Relaxed structures: Cs2SeI4

Biaxial strain was applied to Cs2SeI4 in the (001) plane. Positive strain is tensile. Indices refer to the conventional cell of the ordered crystal (I4/mmm). The atoms and the rest of the lattice relaxed, so that the only stress is the imposed one.

Cs2SeI4 (I4/mmm), relaxed in r2SCAN+D4 (our DFT code):
{"group": "I4/mmm", "cell": {"a": 8.377, "c": 10.241}, "sites": [["Cs", "4d", 0, 0.5, 0.25], ["I", "8h", 0.2392, 0.2392, 0], ["Se", "2a", 0, 0, 0]]}

Cs2SeI4 (I4/mmm), relaxed in TM (VASP):
{"group": "I4/mmm", "cell": {"a": 8.293, "c": 10.158}, "sites": [["Cs", "4d", 0, 0.5, 0.25], ["I", "8h", 0.2404, 0.2404, 0], ["Se", "2a", 0, 0, 0]]}

Cs2SeI4 (I4/mmm), -3% biaxial strain in the (001) plane, relaxed in r2SCAN (our DFT code):
{"group": "I4/mmm", "cell": {"a": 8.203, "c": 10.597}, "sites": [["Cs", "4d", 0, 0.5, 0.25], ["I", "8h", 0.2437, 0.2437, 0], ["Se", "2a", 0, 0, 0]]}

Cs2SeI4 (I4/mmm), -3% biaxial strain in the (001) plane, relaxed in PBEsol (our DFT code):
{"group": "I4/mmm", "cell": {"a": 7.982, "c": 10.464}, "sites": [["Cs", "4d", 0, 0.5, 0.25], ["I", "8h", 0.2478, 0.2478, 0], ["Se", "2a", 0, 0, 0]]}

Cs2SeI4 (I4/mmm), -3% biaxial strain in the (001) plane, relaxed in LDA (GPAW):
{"group": "I4/mmm", "cell": {"a": 7.764, "c": 10.21}, "sites": [["Cs", "4d", 0, 0.5, 0.25], ["I", "8h", 0.2468, 0.2468, 0.5], ["Se", "2a", 0, 0, 0]]}

Cs2SeI4 (I4/mmm), -3% biaxial strain in the (001) plane, relaxed in r2SCAN+D4 (our DFT code):
{"group": "I4/mmm", "cell": {"a": 8.125, "c": 10.499}, "sites": [["Cs", "4d", 0, 0.5, 0.25], ["I", "8h", 0.2458, 0.2458, 0], ["Se", "2a", 0, 0, 0]]}

Cs2SeI4 (I4/mmm), -3% biaxial strain in the (001) plane, relaxed in TM (VASP):
{"group": "I4/mmm", "cell": {"a": 8.044, "c": 10.424}, "sites": [["Cs", "4d", 0, 0.5, 0.25], ["I", "8h", 0.247, 0.247, 0], ["Se", "2a", 0, 0, 0]]}

Cs2SeI4 (I4/mmm), -1.5% biaxial strain in the (001) plane, relaxed in r2SCAN (our DFT code):
{"group": "I4/mmm", "cell": {"a": 8.33, "c": 10.472}, "sites": [["Cs", "4d", 0, 0.5, 0.25], ["I", "8h", 0.2404, 0.2404, 0], ["Se", "2a", 0, 0, 0]]}

Cs2SeI4 (I4/mmm), -1.5% biaxial strain in the (001) plane, relaxed in PBEsol (our DFT code):
{"group": "I4/mmm", "cell": {"a": 8.105, "c": 10.343}, "sites": [["Cs", "4d", 0, 0.5, 0.25], ["I", "8h", 0.2444, 0.2444, 0], ["Se", "2a", 0, 0, 0]]}

Cs2SeI4 (I4/mmm), -1.5% biaxial strain in the (001) plane, relaxed in LDA (GPAW):
{"group": "I4/mmm", "cell": {"a": 7.884, "c": 10.077}, "sites": [["Cs", "4d", 0, 0.5, 0.25], ["I", "8h", 0.25, 0.25, 0.5], ["Se", "2a", 0, 0, 0]]}

Cs2SeI4 (I4/mmm), -1.5% biaxial strain in the (001) plane, relaxed in r2SCAN+D4 (our DFT code):
{"group": "I4/mmm", "cell": {"a": 8.251, "c": 10.371}, "sites": [["Cs", "4d", 0, 0.5, 0.25], ["I", "8h", 0.2425, 0.2425, 0], ["Se", "2a", 0, 0, 0]]}

Cs2SeI4 (I4/mmm), -1.5% biaxial strain in the (001) plane, relaxed in TM (VASP):
{"group": "I4/mmm", "cell": {"a": 8.169, "c": 10.292}, "sites": [["Cs", "4d", 0, 0.5, 0.25], ["I", "8h", 0.2437, 0.2437, 0], ["Se", "2a", 0, 0, 0]]}

Cs2SeI4 (I4/mmm), +1.5% biaxial strain in the (001) plane, relaxed in r2SCAN (our DFT code):
{"group": "I4/mmm", "cell": {"a": 8.584, "c": 10.218}, "sites": [["Cs", "4d", 0, 0.5, 0.25], ["I", "8h", 0.2337, 0.2337, 0], ["Se", "2a", 0, 0, 0]]}

Cs2SeI4 (I4/mmm), +1.5% biaxial strain in the (001) plane, relaxed in PBEsol (our DFT code):
{"group": "I4/mmm", "cell": {"a": 8.352, "c": 10.092}, "sites": [["Cs", "4d", 0, 0.5, 0.25], ["I", "8h", 0.2375, 0.2375, 0], ["Se", "2a", 0, 0, 0]]}

Cs2SeI4 (I4/mmm), +1.5% biaxial strain in the (001) plane, relaxed in LDA (GPAW):
{"group": "I4/mmm", "cell": {"a": 8.124, "c": 9.797}, "sites": [["Cs", "4d", 0, 0.5, 0.25], ["I", "8h", 0.2433, 0.2433, 0], ["Se", "2a", 0, 0, 0]]}

Cs2SeI4 (I4/mmm), +1.5% biaxial strain in the (001) plane, relaxed in r2SCAN+D4 (our DFT code):
{"group": "I4/mmm", "cell": {"a": 8.502, "c": 10.11}, "sites": [["Cs", "4d", 0, 0.5, 0.25], ["I", "8h", 0.2359, 0.2359, 0], ["Se", "2a", 0, 0, 0]]}

Cs2SeI4 (I4/mmm), +1.5% biaxial strain in the (001) plane, relaxed in TM (VASP):
{"group": "I4/mmm", "cell": {"a": 8.417, "c": 10.02}, "sites": [["Cs", "4d", 0, 0.5, 0.25], ["I", "8h", 0.2371, 0.2371, 0], ["Se", "2a", 0, 0, 0]]}

Cs2SeI4 (I4/mmm), +3% biaxial strain in the (001) plane, relaxed in r2SCAN (our DFT code):
{"group": "I4/mmm", "cell": {"a": 8.711, "c": 10.092}, "sites": [["Cs", "4d", 0, 0.5, 0.25], ["I", "8h", 0.2304, 0.2304, 0], ["Se", "2a", 0, 0, 0]]}

Cs2SeI4 (I4/mmm), +3% biaxial strain in the (001) plane, relaxed in PBEsol (our DFT code):
{"group": "I4/mmm", "cell": {"a": 8.475, "c": 9.965}, "sites": [["Cs", "4d", 0, 0.5, 0.25], ["I", "8h", 0.2341, 0.2341, 0], ["Se", "2a", 0, 0, 0]]}

Cs2SeI4 (I4/mmm), +3% biaxial strain in the (001) plane, relaxed in LDA (GPAW):
{"group": "I4/mmm", "cell": {"a": 8.244, "c": 9.652}, "sites": [["Cs", "4d", 0, 0.5, 0.25], ["I", "8h", 0.2398, 0.2398, 0], ["Se", "2a", 0, 0, 0]]}

Cs2SeI4 (I4/mmm), +3% biaxial strain in the (001) plane, relaxed in r2SCAN+D4 (our DFT code):
{"group": "I4/mmm", "cell": {"a": 8.628, "c": 9.98}, "sites": [["Cs", "4d", 0, 0.5, 0.25], ["I", "8h", 0.2326, 0.2326, 0], ["Se", "2a", 0, 0, 0]]}

Cs2SeI4 (I4/mmm), +3% biaxial strain in the (001) plane, relaxed in TM (VASP):
{"group": "I4/mmm", "cell": {"a": 8.542, "c": 9.883}, "sites": [["Cs", "4d", 0, 0.5, 0.25], ["I", "8h", 0.2337, 0.2337, 0], ["Se", "2a", 0, 0, 0]]}

Cs2SeI4 (I4/mmm), +3% biaxial strain in the (001) plane, other dimensions held, relaxed in r2SCAN (our DFT code):
{"group": "I4/mmm", "cell": {"a": 8.711, "c": 10.345}, "sites": [["Cs", "4d", 0, 0.5, 0.25], ["I", "8h", 0.2304, 0.2304, 0], ["Se", "2a", 0, 0, 0]]}

Cs2SeI4 (I4/mmm), +3% biaxial strain in the (001) plane, other dimensions held, relaxed in PBEsol (our DFT code):
{"group": "I4/mmm", "cell": {"a": 8.475, "c": 10.219}, "sites": [["Cs", "4d", 0, 0.5, 0.25], ["I", "8h", 0.2341, 0.2341, 0], ["Se", "2a", 0, 0, 0]]}

Cs2SeI4 (I4/mmm), +3% biaxial strain in the (001) plane, other dimensions held, relaxed in LDA (GPAW):
{"group": "I4/mmm", "cell": {"a": 8.244, "c": 9.943}, "sites": [["Cs", "4d", 0, 0.5, 0.25], ["I", "8h", 0.2399, 0.2399, 0], ["Se", "2a", 0, 0, 0]]}

Cs2SeI4 (I4/mmm), +3% biaxial strain in the (001) plane, other dimensions held, relaxed in r2SCAN+D4 (our DFT code):
{"group": "I4/mmm", "cell": {"a": 8.628, "c": 10.241}, "sites": [["Cs", "4d", 0, 0.5, 0.25], ["I", "8h", 0.2326, 0.2326, 0], ["Se", "2a", 0, 0, 0]]}

Cs2SeI4 (I4/mmm), +3% biaxial strain in the (001) plane, other dimensions held, relaxed in TM (VASP):
{"group": "I4/mmm", "cell": {"a": 8.542, "c": 10.159}, "sites": [["Cs", "4d", 0, 0.5, 0.25], ["I", "8h", 0.2338, 0.2338, 0], ["Se", "2a", 0, 0, 0]]}
